Relaxed structures from a DFT study of these cases:
- a single Ir adatom on bare tetragonal W2N(001), of the β-Mo2N type
- a 2-atom Ir cluster on bare tetragonal W2N(001), of the β-Mo2N type
- a 3-atom Ir cluster on bare tetragonal W2N(001), of the β-Mo2N type

They can include metastable forms and reference structures, such as a clean host or a free molecule. Learned potentials proposed many of the starting structures, and made any amorphous part.

A slab (IrN32W64), relaxed in PBEsol with the first 48 atoms held:
97
Lattice="12.1025 0 0 0 12.1025 0 0 0 24.8" pbc="T T F"
W 3.026 0 2
W 9.077 0 2
W 0 3.026 2
W 6.051 3.026 2
W 3.026 6.051 2
W 9.077 6.051 2
W 0 9.077 2
W 6.051 9.077 2
N 4.538 1.513 2.143
N 10.59 1.513 2.143
N 1.513 4.538 2.143
N 7.564 4.538 2.143
N 4.538 7.564 2.143
N 10.59 7.564 2.143
N 1.513 10.59 2.143
N 7.564 10.59 2.143
W 0 0 2.286
W 6.051 0 2.286
W 3.026 3.026 2.286
W 9.077 3.026 2.286
W 0 6.051 2.286
W 6.051 6.051 2.286
W 3.026 9.077 2.286
W 9.077 9.077 2.286
W 1.513 1.513 3.96
W 7.564 1.513 3.96
W 4.538 4.538 3.96
W 10.59 4.538 3.96
W 1.513 7.564 3.96
W 7.564 7.564 3.96
W 4.538 10.59 3.96
W 10.59 10.59 3.96
N 3.026 0 4.103
N 9.077 0 4.103
N 0 3.026 4.103
N 6.051 3.026 4.103
N 3.026 6.051 4.103
N 9.077 6.051 4.103
N 0 9.077 4.103
N 6.051 9.077 4.103
W 4.538 1.513 4.246
W 10.59 1.513 4.246
W 1.513 4.538 4.246
W 7.564 4.538 4.246
W 4.538 7.564 4.246
W 10.59 7.564 4.246
W 1.513 10.59 4.246
W 7.564 10.59 4.246
N 1.52 1.5 6.056
N 7.585 1.529 6.094
W 3.036 3.028 6.121
N 4.543 4.54 6.056
N 10.597 4.539 6.094
W 6.011 6.108 6.076
W 12.092 6.06 6.125
N 1.504 7.569 6.065
N 7.58 7.558 6.06
W 3.009 9.074 6.114
W 9.084 9.073 6.13
N 4.54 10.582 6.066
N 10.584 10.592 6.063
W 0.018 12.057 6.098
W 6.034 12.072 6.109
W 9.049 0.006 6.347
W 0.048 3.028 6.296
W 6.064 3.01 6.319
W 9.096 3.046 6.268
W 3.03 6.062 6.308
W 6.028 9.065 6.312
W 12.096 9.072 6.326
W 3.008 12.073 6.303
W 9.122 6.054 6.358
W 4.521 1.498 7.936
W 1.57 4.544 7.948
W 1.577 1.495 8.045
W 4.519 4.529 8.046
W 7.421 4.656 7.955
W 4.517 7.57 7.965
W 10.58 7.579 7.978
W 1.512 10.586 7.969
W 7.563 10.56 7.956
W 7.34 1.299 8.105
W 10.806 1.546 8.07
W 10.848 4.555 8.148
W 1.538 7.57 8.059
W 7.557 7.57 8.055
W 4.476 10.533 8.062
W 10.56 10.591 8.061
N 3.038 3.018 8.329
N 0.067 6.127 8.348
N 5.965 6.129 8.323
N 2.999 9.058 8.344
N 9.069 9.071 8.34
N 0.049 12.041 8.306
N 5.92 11.954 8.377
Ir 8.736 3.022 9.134
N 10.721 3 9.359

A slab (IrN32W64, net moment 0.1 μB), relaxed in r2SCAN+rVV10 with the first 48 atoms held:
97
Lattice="12.1025 0 0 0 12.1025 0 0 0 24.8" pbc="T T F"
W 3.026 0 2
W 9.077 0 2
W 0 3.026 2
W 6.051 3.026 2
W 3.026 6.051 2
W 9.077 6.051 2
W 0 9.077 2
W 6.051 9.077 2
N 4.538 1.513 2.143
N 10.59 1.513 2.143
N 1.513 4.538 2.143
N 7.564 4.538 2.143
N 4.538 7.564 2.143
N 10.59 7.564 2.143
N 1.513 10.59 2.143
N 7.564 10.59 2.143
W 0 0 2.286
W 6.051 0 2.286
W 3.026 3.026 2.286
W 9.077 3.026 2.286
W 0 6.051 2.286
W 6.051 6.051 2.286
W 3.026 9.077 2.286
W 9.077 9.077 2.286
W 1.513 1.513 3.96
W 7.564 1.513 3.96
W 4.538 4.538 3.96
W 10.59 4.538 3.96
W 1.513 7.564 3.96
W 7.564 7.564 3.96
W 4.538 10.59 3.96
W 10.59 10.59 3.96
N 3.026 0 4.103
N 9.077 0 4.103
N 0 3.026 4.103
N 6.051 3.026 4.103
N 3.026 6.051 4.103
N 9.077 6.051 4.103
N 0 9.077 4.103
N 6.051 9.077 4.103
W 4.538 1.513 4.246
W 10.59 1.513 4.246
W 1.513 4.538 4.246
W 7.564 4.538 4.246
W 4.538 7.564 4.246
W 10.59 7.564 4.246
W 1.513 10.59 4.246
W 7.564 10.59 4.246
N 1.52 1.502 6.059
N 7.591 1.537 6.099
W 3.036 3.029 6.126
N 4.544 4.541 6.061
N 10.597 4.541 6.094
W 6.015 6.105 6.075
W 12.089 6.059 6.129
N 1.504 7.568 6.072
N 7.583 7.56 6.066
W 3.007 9.073 6.121
W 9.086 9.072 6.135
N 4.545 10.587 6.073
N 10.585 10.592 6.067
W 0.015 12.056 6.096
W 6.036 12.075 6.113
W 0.048 3.03 6.312
W 6.069 3.014 6.336
W 9.102 3.046 6.276
W 3.034 6.066 6.325
W 6.019 9.058 6.329
W 12.097 9.073 6.346
W 2.999 12.066 6.319
W 9.049 0.01 6.366
W 9.121 6.056 6.377
W 4.519 1.499 7.932
W 1.565 4.541 7.946
W 7.421 4.652 7.963
W 4.52 7.565 7.971
W 10.576 7.578 7.981
W 1.506 10.591 7.974
W 7.564 10.556 7.955
W 7.332 1.289 8.117
W 1.577 1.496 8.057
W 10.803 1.551 8.079
W 4.513 4.524 8.059
W 1.538 7.568 8.072
W 7.553 7.57 8.07
W 4.467 10.526 8.075
W 10.549 10.593 8.075
W 10.844 4.552 8.16
N 5.964 6.123 8.343
N 0.042 12.042 8.324
N 3.035 3.018 8.355
N 0.063 6.127 8.373
N 2.993 9.052 8.373
N 9.066 9.067 8.366
N 5.909 11.942 8.404
Ir 8.716 3.014 9.153
N 10.713 2.998 9.375

A slab (IrN32W64), relaxed in RPBE with the first 48 atoms held:
97
Lattice="12.1025 0 0 0 12.1025 0 0 0 24.8" pbc="T T F"
W 3.026 0 2
W 9.077 0 2
W 0 3.026 2
W 6.051 3.026 2
W 3.026 6.051 2
W 9.077 6.051 2
W 0 9.077 2
W 6.051 9.077 2
N 4.538 1.513 2.143
N 10.59 1.513 2.143
N 1.513 4.538 2.143
N 7.564 4.538 2.143
N 4.538 7.564 2.143
N 10.59 7.564 2.143
N 1.513 10.59 2.143
N 7.564 10.59 2.143
W 0 0 2.286
W 6.051 0 2.286
W 3.026 3.026 2.286
W 9.077 3.026 2.286
W 0 6.051 2.286
W 6.051 6.051 2.286
W 3.026 9.077 2.286
W 9.077 9.077 2.286
W 1.513 1.513 3.96
W 7.564 1.513 3.96
W 4.538 4.538 3.96
W 10.59 4.538 3.96
W 1.513 7.564 3.96
W 7.564 7.564 3.96
W 4.538 10.59 3.96
W 10.59 10.59 3.96
N 3.026 0 4.103
N 9.077 0 4.103
N 0 3.026 4.103
N 6.051 3.026 4.103
N 3.026 6.051 4.103
N 9.077 6.051 4.103
N 0 9.077 4.103
N 6.051 9.077 4.103
W 4.538 1.513 4.246
W 10.59 1.513 4.246
W 1.513 4.538 4.246
W 7.564 4.538 4.246
W 4.538 7.564 4.246
W 10.59 7.564 4.246
W 1.513 10.59 4.246
W 7.564 10.59 4.246
N 1.515 1.497 6.12
N 7.576 1.513 6.133
N 4.537 4.539 6.12
N 10.601 4.532 6.147
N 1.507 7.57 6.134
N 7.577 7.557 6.13
N 4.542 10.584 6.132
N 10.582 10.589 6.13
W 3.025 3.028 6.206
W 9.116 2.995 6.206
W -0.001 6.052 6.209
W 6.028 6.096 6.154
W 3.019 9.078 6.208
W 9.076 9.078 6.215
W 0.008 12.072 6.174
W 6.055 12.096 6.186
W 9.071 0.028 6.444
W 0.013 3.012 6.393
W 6.088 3.042 6.411
W 3.031 6.061 6.401
W 6.039 9.068 6.409
W 12.101 9.079 6.418
W 3.017 12.083 6.398
W 9.079 6 6.457
W 4.536 1.508 8.055
W 1.538 4.553 8.062
W 7.468 4.569 8.147
W 4.535 7.562 8.09
W 10.584 7.566 8.084
W 1.516 10.592 8.092
W 7.574 10.585 8.073
W 7.43 1.442 8.243
W 1.548 1.506 8.153
W 10.692 1.599 8.193
W 4.534 4.526 8.155
W 1.529 7.569 8.171
W 7.572 7.574 8.169
W 4.51 10.565 8.169
W 10.576 10.594 8.172
W 10.728 4.525 8.254
N 3.031 3.027 8.476
N 0.028 6.092 8.496
N 6.018 6.089 8.462
N 3.018 9.071 8.498
N 9.076 9.077 8.504
N 6.001 12.039 8.485
N 0.016 12.082 8.45
N 10.583 3.017 9.576
Ir 8.609 3.056 9.706

A slab (Ir2N32W64), relaxed in PBEsol with the first 48 atoms held:
98
Lattice="12.1025 0 0 0 12.1025 0 0 0 24.8" pbc="T T F"
W 3.026 0 2
W 9.077 0 2
W 0 3.026 2
W 6.051 3.026 2
W 3.026 6.051 2
W 9.077 6.051 2
W 0 9.077 2
W 6.051 9.077 2
N 4.538 1.513 2.143
N 10.59 1.513 2.143
N 1.513 4.538 2.143
N 7.564 4.538 2.143
N 4.538 7.564 2.143
N 10.59 7.564 2.143
N 1.513 10.59 2.143
N 7.564 10.59 2.143
W 0 0 2.286
W 6.051 0 2.286
W 3.026 3.026 2.286
W 9.077 3.026 2.286
W 0 6.051 2.286
W 6.051 6.051 2.286
W 3.026 9.077 2.286
W 9.077 9.077 2.286
W 1.513 1.513 3.96
W 7.564 1.513 3.96
W 4.538 4.538 3.96
W 10.59 4.538 3.96
W 1.513 7.564 3.96
W 7.564 7.564 3.96
W 4.538 10.59 3.96
W 10.59 10.59 3.96
N 3.026 0 4.103
N 9.077 0 4.103
N 0 3.026 4.103
N 6.051 3.026 4.103
N 3.026 6.051 4.103
N 9.077 6.051 4.103
N 0 9.077 4.103
N 6.051 9.077 4.103
W 4.538 1.513 4.246
W 10.59 1.513 4.246
W 1.513 4.538 4.246
W 7.564 4.538 4.246
W 4.538 7.564 4.246
W 10.59 7.564 4.246
W 1.513 10.59 4.246
W 7.564 10.59 4.246
N 10.587 10.581 6.049
W 6.082 0.019 6.1
W 12.042 0.067 6.071
N 1.502 1.511 6.07
N 7.574 1.51 6.065
W 3 3.023 6.118
W 9.078 3.045 6.115
N 4.547 4.532 6.054
N 10.582 4.549 6.06
W 6.085 6.035 6.098
W 12.1 6.061 6.119
N 1.513 7.551 6.083
N 7.569 7.558 6.056
W 9.075 9.074 6.123
N 4.534 10.558 6.09
W 9.102 0.025 6.311
W 12.084 3.031 6.31
W 6.098 3.054 6.294
W 3.015 5.993 6.304
W 9.079 6.054 6.324
W 12.076 9.013 6.325
W 3.018 9.051 6.268
W 6.048 9.068 6.324
W 3.043 12.081 6.28
W 4.5 1.503 8.023
W 10.586 1.53 7.969
W 1.497 4.485 7.958
W 4.583 4.462 8.045
W 7.556 4.532 7.971
W 10.58 7.575 7.97
W 7.588 10.591 7.951
W 10.609 10.571 8.042
W 1.398 10.715 7.995
W 1.628 1.479 8.102
W 7.624 1.583 8.06
W 10.596 4.515 8.054
W 1.512 7.371 8.142
W 4.497 7.391 8.065
W 7.558 7.59 8.051
W 4.752 10.818 8.117
N 6.22 0.129 8.33
N 12.015 0.087 8.271
N 3.025 3.072 8.313
N 9.1 3.067 8.35
N 6.103 6.012 8.312
N 12.046 6.011 8.339
N 9.083 9.083 8.333
Ir 3.034 9.391 9.266
N 3.055 7.418 9.385
Ir 3.025 11.938 9.645

A slab (Ir2N32W64), relaxed in PBEsol with the first 48 atoms held:
98
Lattice="12.1025 0 0 0 12.1025 0 0 0 24.8" pbc="T T F"
W 3.026 0 2
W 9.077 0 2
W 0 3.026 2
W 6.051 3.026 2
W 3.026 6.051 2
W 9.077 6.051 2
W 0 9.077 2
W 6.051 9.077 2
N 4.538 1.513 2.143
N 10.59 1.513 2.143
N 1.513 4.538 2.143
N 7.564 4.538 2.143
N 4.538 7.564 2.143
N 10.59 7.564 2.143
N 1.513 10.59 2.143
N 7.564 10.59 2.143
W 0 0 2.286
W 6.051 0 2.286
W 3.026 3.026 2.286
W 9.077 3.026 2.286
W 0 6.051 2.286
W 6.051 6.051 2.286
W 3.026 9.077 2.286
W 9.077 9.077 2.286
W 1.513 1.513 3.96
W 7.564 1.513 3.96
W 4.538 4.538 3.96
W 10.59 4.538 3.96
W 1.513 7.564 3.96
W 7.564 7.564 3.96
W 4.538 10.59 3.96
W 10.59 10.59 3.96
N 3.026 0 4.103
N 9.077 0 4.103
N 0 3.026 4.103
N 6.051 3.026 4.103
N 3.026 6.051 4.103
N 9.077 6.051 4.103
N 0 9.077 4.103
N 6.051 9.077 4.103
W 4.538 1.513 4.246
W 10.59 1.513 4.246
W 1.513 4.538 4.246
W 7.564 4.538 4.246
W 4.538 7.564 4.246
W 10.59 7.564 4.246
W 1.513 10.59 4.246
W 7.564 10.59 4.246
N 4.537 4.54 6.046
N 1.515 7.572 6.041
N 10.578 10.597 6.042
W 0.006 0.054 6.121
N 1.509 1.527 6.077
N 7.552 1.513 6.079
W 2.981 3.056 6.07
W 9.095 3.055 6.12
N 10.595 4.541 6.066
W 6.062 6.054 6.114
W 12.092 6.057 6.11
N 7.576 7.539 6.053
W 9.113 8.999 6.077
W 3.073 9.09 6.063
N 4.559 10.582 6.09
W 6.004 12.096 6.148
W 9.152 0.101 6.291
W 0.002 3.028 6.333
W 6.128 3.097 6.308
W 2.965 6.017 6.288
W 9.079 6.039 6.325
W 12.021 8.988 6.259
W 6.017 9.085 6.339
W 3.066 12.056 6.337
W 1.385 10.465 7.922
W 7.766 10.506 7.917
W 10.63 1.506 7.986
W 4.378 1.664 8.006
W 1.498 4.561 7.956
W 4.574 4.591 8.035
W 7.559 4.565 7.978
W 1.415 7.493 8.036
W 4.435 7.582 8.008
W 10.576 7.554 7.975
W 10.601 10.568 8.027
W 1.612 1.312 8.131
W 7.744 1.69 8.076
W 10.616 4.553 8.06
W 7.469 7.601 8.069
N 2.923 3.187 8.242
N 2.894 9.003 8.179
N 6.062 6.043 8.308
N 9.164 8.986 8.313
N 12.05 12.082 8.331
N 9.185 3.126 8.409
N 12.059 6.038 8.371
Ir 6.097 12.101 8.846
W 3.609 11.207 8.906
Ir 5.683 9.533 8.984
N 3.084 0.809 9.477

A slab (Ir2N32W64, net moment 0.6 μB), relaxed in r2SCAN+rVV10 with the first 48 atoms held:
98
Lattice="12.1025 0 0 0 12.1025 0 0 0 24.8" pbc="T T F"
W 3.026 0 2
W 9.077 0 2
W 0 3.026 2
W 6.051 3.026 2
W 3.026 6.051 2
W 9.077 6.051 2
W 0 9.077 2
W 6.051 9.077 2
N 4.538 1.513 2.143
N 10.59 1.513 2.143
N 1.513 4.538 2.143
N 7.564 4.538 2.143
N 4.538 7.564 2.143
N 10.59 7.564 2.143
N 1.513 10.59 2.143
N 7.564 10.59 2.143
W 0 0 2.286
W 6.051 0 2.286
W 3.026 3.026 2.286
W 9.077 3.026 2.286
W 0 6.051 2.286
W 6.051 6.051 2.286
W 3.026 9.077 2.286
W 9.077 9.077 2.286
W 1.513 1.513 3.96
W 7.564 1.513 3.96
W 4.538 4.538 3.96
W 10.59 4.538 3.96
W 1.513 7.564 3.96
W 7.564 7.564 3.96
W 4.538 10.59 3.96
W 10.59 10.59 3.96
N 3.026 0 4.103
N 9.077 0 4.103
N 0 3.026 4.103
N 6.051 3.026 4.103
N 3.026 6.051 4.103
N 9.077 6.051 4.103
N 0 9.077 4.103
N 6.051 9.077 4.103
W 4.538 1.513 4.246
W 10.59 1.513 4.246
W 1.513 4.538 4.246
W 7.564 4.538 4.246
W 4.538 7.564 4.246
W 10.59 7.564 4.246
W 1.513 10.59 4.246
W 7.564 10.59 4.246
W 2.991 3.055 6.038
N 4.538 4.542 6.05
N 1.518 7.579 6.046
W 3.076 9.094 6.041
N 10.584 10.6 6.047
W 0.009 0.052 6.125
N 1.515 1.536 6.093
N 7.546 1.504 6.081
W 9.096 3.048 6.121
N 10.596 4.54 6.073
W 6.064 6.053 6.119
W 12.093 6.059 6.118
N 7.577 7.54 6.058
W 9.105 8.999 6.073
N 4.553 10.581 6.092
W 5.995 12.089 6.147
W 9.157 0.105 6.304
W 6.137 3.101 6.322
W 2.959 6.012 6.299
W 9.082 6.034 6.346
W 12.003 8.973 6.277
W 12.1 3.023 6.356
W 6.016 9.075 6.362
W 3.059 12.061 6.359
W 1.401 10.452 7.933
W 7.753 10.514 7.923
W 10.629 1.504 7.992
W 4.387 1.665 8.003
W 1.515 4.56 7.956
W 4.579 4.603 8.046
W 7.561 4.564 7.981
W 4.42 7.601 8.019
W 10.57 7.567 7.979
W 10.585 10.57 8.038
W 1.584 1.27 8.148
W 7.744 1.691 8.085
W 10.613 4.55 8.075
W 1.395 7.461 8.05
W 7.445 7.596 8.086
N 2.922 3.174 8.214
N 2.882 8.98 8.159
N 6.064 6.039 8.334
N 9.148 8.983 8.324
N 9.186 3.125 8.44
N 12.038 6.02 8.41
N 12.03 12.064 8.363
Ir 6.103 0.01 8.872
W 3.595 11.23 8.949
Ir 5.68 9.535 9.017
N 3.082 0.83 9.509

A slab (Ir2N32W64), relaxed in RPBE with the first 48 atoms held:
98
Lattice="12.1025 0 0 0 12.1025 0 0 0 24.8" pbc="T T F"
W 3.026 0 2
W 9.077 0 2
W 0 3.026 2
W 6.051 3.026 2
W 3.026 6.051 2
W 9.077 6.051 2
W 0 9.077 2
W 6.051 9.077 2
N 4.538 1.513 2.143
N 10.59 1.513 2.143
N 1.513 4.538 2.143
N 7.564 4.538 2.143
N 4.538 7.564 2.143
N 10.59 7.564 2.143
N 1.513 10.59 2.143
N 7.564 10.59 2.143
W 0 0 2.286
W 6.051 0 2.286
W 3.026 3.026 2.286
W 9.077 3.026 2.286
W 0 6.051 2.286
W 6.051 6.051 2.286
W 3.026 9.077 2.286
W 9.077 9.077 2.286
W 1.513 1.513 3.96
W 7.564 1.513 3.96
W 4.538 4.538 3.96
W 10.59 4.538 3.96
W 1.513 7.564 3.96
W 7.564 7.564 3.96
W 4.538 10.59 3.96
W 10.59 10.59 3.96
N 3.026 0 4.103
N 9.077 0 4.103
N 0 3.026 4.103
N 6.051 3.026 4.103
N 3.026 6.051 4.103
N 9.077 6.051 4.103
N 0 9.077 4.103
N 6.051 9.077 4.103
W 4.538 1.513 4.246
W 10.59 1.513 4.246
W 1.513 4.538 4.246
W 7.564 4.538 4.246
W 4.538 7.564 4.246
W 10.59 7.564 4.246
W 1.513 10.59 4.246
W 7.564 10.59 4.246
N 1.521 1.512 6.129
N 7.549 1.51 6.138
N 4.536 4.537 6.107
N 10.595 4.54 6.124
N 1.516 7.571 6.095
N 7.565 7.552 6.113
W 9.096 9.022 6.148
W 3.072 9.096 6.146
N 10.581 10.601 6.101
W 0.019 0.046 6.199
W 2.993 3.032 6.161
W 9.089 3.053 6.175
W 6.055 6.061 6.187
W 12.092 6.052 6.168
N 4.56 10.583 6.153
W 12.031 8.999 6.33
W 6.002 12.093 6.254
W 9.144 0.09 6.374
W -0.001 3.03 6.415
W 6.115 3.086 6.395
W 2.967 6.016 6.362
W 9.079 6.036 6.406
W 6.034 9.087 6.452
W 3.063 12.057 6.456
W 1.386 10.465 8.046
W 10.634 1.505 8.092
W 4.397 1.666 8.14
W 1.5 4.559 8.062
W 4.572 4.596 8.136
W 7.562 4.56 8.081
W 1.413 7.489 8.129
W 4.435 7.588 8.124
W 10.578 7.556 8.073
W 7.765 10.518 8.06
W 10.605 10.566 8.127
W 1.609 1.352 8.246
W 7.746 1.684 8.181
W 10.612 4.551 8.162
W 7.492 7.593 8.177
N 2.896 9.003 8.316
N 2.936 3.196 8.41
N 6.071 6.038 8.449
N 12.057 6.035 8.526
N 9.17 8.992 8.479
N 12.055 12.087 8.481
N 9.187 3.119 8.572
Ir 6.11 0.014 9.055
W 3.597 11.231 9.103
Ir 5.697 9.511 9.184
N 2.994 0.791 9.693

A slab (Ir3N32W64), relaxed in PBEsol with the first 48 atoms held:
99
Lattice="12.1025 0 0 0 12.1025 0 0 0 24.8" pbc="T T F"
W 3.026 0 2
W 9.077 0 2
W 0 3.026 2
W 6.051 3.026 2
W 3.026 6.051 2
W 9.077 6.051 2
W 0 9.077 2
W 6.051 9.077 2
N 4.538 1.513 2.143
N 10.59 1.513 2.143
N 1.513 4.538 2.143
N 7.564 4.538 2.143
N 4.538 7.564 2.143
N 10.59 7.564 2.143
N 1.513 10.59 2.143
N 7.564 10.59 2.143
W 0 0 2.286
W 6.051 0 2.286
W 3.026 3.026 2.286
W 9.077 3.026 2.286
W 0 6.051 2.286
W 6.051 6.051 2.286
W 3.026 9.077 2.286
W 9.077 9.077 2.286
W 1.513 1.513 3.96
W 7.564 1.513 3.96
W 4.538 4.538 3.96
W 10.59 4.538 3.96
W 1.513 7.564 3.96
W 7.564 7.564 3.96
W 4.538 10.59 3.96
W 10.59 10.59 3.96
N 3.026 0 4.103
N 9.077 0 4.103
N 0 3.026 4.103
N 6.051 3.026 4.103
N 3.026 6.051 4.103
N 9.077 6.051 4.103
N 0 9.077 4.103
N 6.051 9.077 4.103
W 4.538 1.513 4.246
W 10.59 1.513 4.246
W 1.513 4.538 4.246
W 7.564 4.538 4.246
W 4.538 7.564 4.246
W 10.59 7.564 4.246
W 1.513 10.59 4.246
W 7.564 10.59 4.246
N 1.523 1.51 6.049
N 4.535 4.534 6.048
W 6.036 0.014 6.101
N 7.55 1.506 6.074
W 3.017 3.014 6.116
N 10.58 4.518 6.079
W 0.072 6.028 6.055
W 5.983 6.1 6.051
N 1.52 7.567 6.051
N 7.561 7.583 6.063
W 3.034 9.093 6.11
N 4.53 10.601 6.051
N 10.6 10.603 6.073
W 0.028 12.09 6.086
W 9.051 9.113 6.16
W 3.028 0.002 6.328
W 0.019 3.03 6.308
W 6.008 2.958 6.316
W 9.061 3.009 6.26
W 3.033 6.063 6.301
W 9.087 6.06 6.294
W 0.031 9.123 6.308
W 6.016 9.065 6.296
W 9.074 12.091 6.285
W 1.51 1.548 8.047
W 4.529 1.516 7.973
W 1.541 4.53 7.952
W 4.514 4.496 8.039
W 7.424 4.623 7.966
W 10.668 7.524 8.003
W 1.559 7.637 8.041
W 4.523 7.595 7.952
W 1.518 10.595 7.965
W 4.545 10.57 8.046
W 7.661 10.579 8.049
W 7.562 1.337 8.136
W 10.558 1.382 8.054
W 10.792 4.741 8.098
W 7.473 7.441 8.11
W 10.563 10.649 8.142
N 3.018 3.011 8.343
N 0.198 6.13 8.319
N 5.88 6.064 8.287
N 3.045 9.111 8.35
N 0.07 12.083 8.292
N 5.987 12.07 8.314
Ir 9.073 3.369 9.245
N 9.104 1.396 9.36
N 9.071 10.646 9.417
Ir 9.122 8.663 9.484
Ir 9.062 6.001 9.566

A slab (Ir3N32W64, net moment 0.3 μB), relaxed in r2SCAN+rVV10 with the first 48 atoms held:
99
Lattice="12.1025 0 0 0 12.1025 0 0 0 24.8" pbc="T T F"
W 3.026 0 2
W 9.077 0 2
W 0 3.026 2
W 6.051 3.026 2
W 3.026 6.051 2
W 9.077 6.051 2
W 0 9.077 2
W 6.051 9.077 2
N 4.538 1.513 2.143
N 10.59 1.513 2.143
N 1.513 4.538 2.143
N 7.564 4.538 2.143
N 4.538 7.564 2.143
N 10.59 7.564 2.143
N 1.513 10.59 2.143
N 7.564 10.59 2.143
W 0 0 2.286
W 6.051 0 2.286
W 3.026 3.026 2.286
W 9.077 3.026 2.286
W 0 6.051 2.286
W 6.051 6.051 2.286
W 3.026 9.077 2.286
W 9.077 9.077 2.286
W 1.513 1.513 3.96
W 7.564 1.513 3.96
W 4.538 4.538 3.96
W 10.59 4.538 3.96
W 1.513 7.564 3.96
W 7.564 7.564 3.96
W 4.538 10.59 3.96
W 10.59 10.59 3.96
N 3.026 0 4.103
N 9.077 0 4.103
N 0 3.026 4.103
N 6.051 3.026 4.103
N 3.026 6.051 4.103
N 9.077 6.051 4.103
N 0 9.077 4.103
N 6.051 9.077 4.103
W 4.538 1.513 4.246
W 10.59 1.513 4.246
W 1.513 4.538 4.246
W 7.564 4.538 4.246
W 4.538 7.564 4.246
W 10.59 7.564 4.246
W 1.513 10.59 4.246
W 7.564 10.59 4.246
W 5.986 6.105 6.045
W 6.04 0.01 6.1
N 1.526 1.514 6.055
N 7.547 1.505 6.073
W 3.015 3.019 6.129
N 4.536 4.537 6.055
N 10.576 4.512 6.087
W 0.068 6.029 6.059
N 1.518 7.562 6.059
N 7.559 7.584 6.06
W 3.036 9.089 6.117
N 4.53 10.601 6.057
N 10.604 10.605 6.074
W 0.032 12.096 6.072
W 9.042 9.119 6.151
W 3.028 0.001 6.347
W 0.017 3.036 6.332
W 6.006 2.953 6.336
W 9.063 2.996 6.268
W 3.038 6.069 6.325
W 9.089 6.06 6.305
W 0.029 9.12 6.325
W 6.007 9.056 6.314
W 9.069 12.082 6.3
W 4.531 1.516 7.977
W 1.532 4.536 7.958
W 7.446 4.631 7.971
W 10.633 7.535 8.019
W 4.534 7.59 7.959
W 1.512 10.599 7.966
W 7.563 1.321 8.147
W 10.555 1.372 8.059
W 1.512 1.561 8.061
W 4.527 4.488 8.054
W 10.779 4.771 8.113
W 7.53 7.456 8.128
W 1.558 7.651 8.056
W 7.682 10.54 8.052
W 4.548 10.569 8.059
W 10.556 10.635 8.154
N 5.903 6.079 8.287
N 0.192 6.153 8.346
N 0.068 12.08 8.294
N 5.99 12.065 8.336
N 3.022 3.019 8.375
N 3.05 9.115 8.381
Ir 9.077 3.365 9.258
N 9.106 1.383 9.37
N 9.082 10.632 9.44
Ir 9.048 5.981 9.634
Ir 9.138 8.645 9.567

A slab (Ir3N32W64), relaxed in RPBE with the first 48 atoms held:
99
Lattice="12.1025 0 0 0 12.1025 0 0 0 24.8" pbc="T T F"
W 3.026 0 2
W 9.077 0 2
W 0 3.026 2
W 6.051 3.026 2
W 3.026 6.051 2
W 9.077 6.051 2
W 0 9.077 2
W 6.051 9.077 2
N 4.538 1.513 2.143
N 10.59 1.513 2.143
N 1.513 4.538 2.143
N 7.564 4.538 2.143
N 4.538 7.564 2.143
N 10.59 7.564 2.143
N 1.513 10.59 2.143
N 7.564 10.59 2.143
W 0 0 2.286
W 6.051 0 2.286
W 3.026 3.026 2.286
W 9.077 3.026 2.286
W 0 6.051 2.286
W 6.051 6.051 2.286
W 3.026 9.077 2.286
W 9.077 9.077 2.286
W 1.513 1.513 3.96
W 7.564 1.513 3.96
W 4.538 4.538 3.96
W 10.59 4.538 3.96
W 1.513 7.564 3.96
W 7.564 7.564 3.96
W 4.538 10.59 3.96
W 10.59 10.59 3.96
N 3.026 0 4.103
N 9.077 0 4.103
N 0 3.026 4.103
N 6.051 3.026 4.103
N 3.026 6.051 4.103
N 9.077 6.051 4.103
N 0 9.077 4.103
N 6.051 9.077 4.103
W 4.538 1.513 4.246
W 10.59 1.513 4.246
W 1.513 4.538 4.246
W 7.564 4.538 4.246
W 4.538 7.564 4.246
W 10.59 7.564 4.246
W 1.513 10.59 4.246
W 7.564 10.59 4.246
N 1.526 1.51 6.115
N 7.558 1.505 6.13
N 4.538 4.536 6.11
N 10.596 4.526 6.124
W 0.047 6.015 6.124
W 6.006 6.085 6.123
N 1.515 7.567 6.11
N 7.559 7.578 6.124
N 4.527 10.594 6.114
N 10.598 10.6 6.129
W 6.037 0.01 6.168
W 3.029 3.022 6.2
W 9.109 2.989 6.219
W 3.024 9.081 6.2
W 9.044 9.113 6.219
W 0.02 12.093 6.167
W 3.026 -0.001 6.415
W 9.079 0.002 6.373
W 0.025 3.041 6.393
W 6.032 2.989 6.406
W 9.071 6.046 6.361
W 3.025 6.051 6.4
W 0.017 9.114 6.404
W 6.02 9.056 6.39
W 4.541 1.511 8.082
W 1.502 4.526 8.068
W 4.517 4.487 8.146
W 1.531 7.616 8.145
W 4.549 7.577 8.07
W 1.511 10.591 8.082
W 4.553 10.562 8.15
W 7.592 1.417 8.246
W 1.501 1.542 8.151
W 10.495 1.492 8.177
W 7.532 4.599 8.155
W 10.599 4.67 8.239
W 7.56 7.443 8.24
W 10.617 7.511 8.151
W 7.667 10.599 8.171
W 10.561 10.682 8.244
N 0.041 0.012 8.443
N 5.942 6.042 8.405
N 0.109 6.066 8.408
N 6.015 12.088 8.443
N 3.016 3.013 8.507
N 3.035 9.089 8.506
N 9.08 1.395 9.565
N 9.078 10.705 9.566
Ir 9.018 3.387 9.696
Ir 9.142 8.712 9.708
Ir 9.074 6.049 9.876
